Relaxed structures: P63/mmc Mg(0001) on I4/mmm In(101)

13 cells of Mg(0001) on 12 of In(101), with [52-70] along [1-3-1]; the film is strained by +1.8% and +1.1% in the plane and −0.6% along its normal. The learned potential PET-MAD placed the film on the substrate, for up to three pairs of terminations. DFT then relaxed up to 6 Å on each side of the interface, with the rest of the substrate held and the rest of the film rigid, and the same atoms of each slab alone.

The interface (In60Mg65), relaxed in r2SCAN+rVV10:
125
Lattice="9.921 5.7638 0 -9.921 5.7638 0 0 0 38.4" pbc="T T F"
In -1.653 1.05 7.448
In 1.653 1.05 7.448
In -6.614 3.932 7.448
In -3.307 3.932 7.448
In 0 3.932 7.448
In 3.307 3.932 7.448
In 6.614 3.932 7.448
In -4.961 6.814 7.448
In -1.653 6.814 7.448
In 1.653 6.814 7.448
In 4.961 6.814 7.448
In 0 9.696 7.448
In 0 0.064 10.155
In -4.96 2.946 10.155
In -1.653 2.946 10.155
In 1.654 2.946 10.155
In 4.961 2.946 10.155
In -6.614 5.828 10.155
In -3.307 5.828 10.155
In 0 5.828 10.155
In 3.307 5.828 10.155
In 6.614 5.828 10.155
In -1.653 8.71 10.155
In 1.654 8.71 10.155
In -3.307 1.969 12.786
In 0 1.969 12.786
In 3.307 1.969 12.786
In -8.268 4.851 12.786
In -4.96 4.851 12.786
In -1.654 4.851 12.786
In 1.653 4.851 12.786
In 4.961 4.851 12.786
In 8.268 4.851 12.786
In -3.307 7.733 12.786
In 0 7.733 12.786
In 3.307 7.733 12.786
In 1.636 1.064 15.507
In -6.634 3.887 15.485
In -3.297 3.929 15.527
In 3.291 3.977 15.544
In -4.949 6.824 15.493
In 4.959 6.833 15.543
In 1.611 6.851 15.55
In -1.673 1.054 15.583
In 0.013 3.944 15.564
In 6.554 3.954 15.578
In -1.691 6.806 15.564
In -0.072 9.717 15.556
In -6.548 5.664 18.104
In 0.12 0.248 18.309
In -1.546 2.833 18.321
In 1.971 2.94 18.336
In -0.052 5.735 18.337
In 6.614 5.721 18.335
In 3.209 5.782 18.302
In -4.758 8.412 18.335
In 4.716 8.452 18.329
In -1.712 8.579 18.31
In 1.37 8.784 18.32
In -3.335 5.386 18.359
Mg -2.136 1.299 20.899
Mg 0.83 2.146 20.942
Mg -1.394 4.481 20.915
Mg 1.677 5.276 20.909
Mg 4.782 6.219 20.884
Mg -0.529 7.53 20.916
Mg -2.913 9.755 20.898
Mg 3.893 3.125 20.962
Mg -4.369 3.64 20.975
Mg -6.727 5.783 21.019
Mg -3.684 6.757 20.954
Mg 2.584 8.398 20.959
Mg 0.19 10.54 20.962
Mg -0.896 2.676 23.473
Mg 2.162 3.538 23.489
Mg -6.201 4 23.505
Mg 5.244 4.433 23.468
Mg -3.152 4.913 23.496
Mg 8.294 5.326 23.468
Mg -0.101 5.77 23.478
Mg -8.513 6.212 23.502
Mg 2.956 6.63 23.471
Mg -5.443 7.111 23.502
Mg 5.995 7.545 23.469
Mg -2.366 8.002 23.471
Mg 0.687 8.86 23.491
Mg -2.126 1.334 26.035
Mg 0.927 2.22 26.035
Mg 3.98 3.107 26.035
Mg -4.415 3.551 26.035
Mg -1.362 4.437 26.035
Mg 1.69 5.324 26.035
Mg -6.705 5.767 26.035
Mg 4.743 6.211 26.035
Mg -3.652 6.654 26.035
Mg -0.599 7.541 26.035
Mg 2.453 8.428 26.035
Mg -2.889 9.758 26.035
Mg 0.164 10.645 26.035
Mg -0.857 2.671 28.614
Mg 2.196 3.557 28.614
Mg -6.199 4.001 28.614
Mg 5.248 4.444 28.614
Mg -3.146 4.888 28.614
Mg 8.301 5.331 28.614
Mg -0.094 5.774 28.614
Mg -8.489 6.218 28.614
Mg 2.959 6.661 28.614
Mg -5.436 7.104 28.614
Mg 6.011 7.548 28.614
Mg -2.383 7.991 28.614
Mg 0.669 8.878 28.614
Mg -2.125 1.334 31.212
Mg 0.928 2.221 31.212
Mg 3.98 3.108 31.212
Mg -4.414 3.551 31.212
Mg -1.362 4.438 31.212
Mg 1.691 5.324 31.212
Mg -6.704 5.768 31.212
Mg 4.743 6.211 31.212
Mg -3.651 6.654 31.212
Mg -0.599 7.541 31.212
Mg 2.454 8.428 31.212
Mg -2.888 9.758 31.212
Mg 0.164 10.645 31.212

The strained slab of P63/mmc Mg(0001) alone (Mg65), relaxed in r2SCAN+rVV10:
65
Lattice="9.921 5.7638 0 -9.921 5.7638 0 0 0 24" pbc="T T F"
Mg -2.128 1.344 6.826
Mg 0.922 2.231 6.827
Mg 3.975 3.118 6.828
Mg -4.419 3.561 6.828
Mg -1.366 4.448 6.828
Mg 1.686 5.334 6.827
Mg -6.709 5.778 6.827
Mg 4.74 6.22 6.827
Mg -3.656 6.665 6.829
Mg -0.603 7.553 6.825
Mg 2.448 8.438 6.828
Mg -2.895 9.767 6.827
Mg 0.161 10.654 6.827
Mg -0.865 2.683 9.424
Mg 2.186 3.567 9.424
Mg -6.206 4.01 9.423
Mg 5.24 4.453 9.426
Mg -3.153 4.898 9.424
Mg 8.294 5.342 9.422
Mg -0.101 5.787 9.423
Mg -8.496 6.229 9.424
Mg 2.955 6.669 9.423
Mg -5.442 7.114 9.424
Mg 6.005 7.557 9.425
Mg -2.389 8.002 9.423
Mg 0.663 8.887 9.426
Mg -2.129 1.344 11.998
Mg 0.924 2.23 11.998
Mg 3.976 3.117 11.998
Mg -4.418 3.56 11.998
Mg -1.366 4.447 11.998
Mg 1.687 5.334 11.998
Mg -6.708 5.777 11.998
Mg 4.74 6.221 11.998
Mg -3.655 6.664 11.998
Mg -0.602 7.551 11.998
Mg 2.45 8.437 11.998
Mg -2.892 9.768 11.998
Mg 0.161 10.654 11.998
Mg -0.86 2.68 14.578
Mg 2.192 3.567 14.578
Mg -6.202 4.011 14.578
Mg 5.245 4.454 14.578
Mg -3.149 4.897 14.578
Mg 8.298 5.341 14.578
Mg -0.097 5.784 14.578
Mg -8.492 6.227 14.578
Mg 2.956 6.671 14.578
Mg -5.439 7.114 14.578
Mg 6.008 7.558 14.578
Mg -2.386 8.001 14.578
Mg 0.666 8.888 14.578
Mg -2.128 1.344 17.175
Mg 0.925 2.231 17.175
Mg 3.977 3.117 17.175
Mg -4.417 3.561 17.175
Mg -1.365 4.447 17.175
Mg 1.688 5.334 17.175
Mg -6.707 5.778 17.175
Mg 4.74 6.221 17.175
Mg -3.654 6.664 17.175
Mg -0.602 7.551 17.175
Mg 2.451 8.438 17.175
Mg -2.891 9.768 17.175
Mg 0.161 10.655 17.175
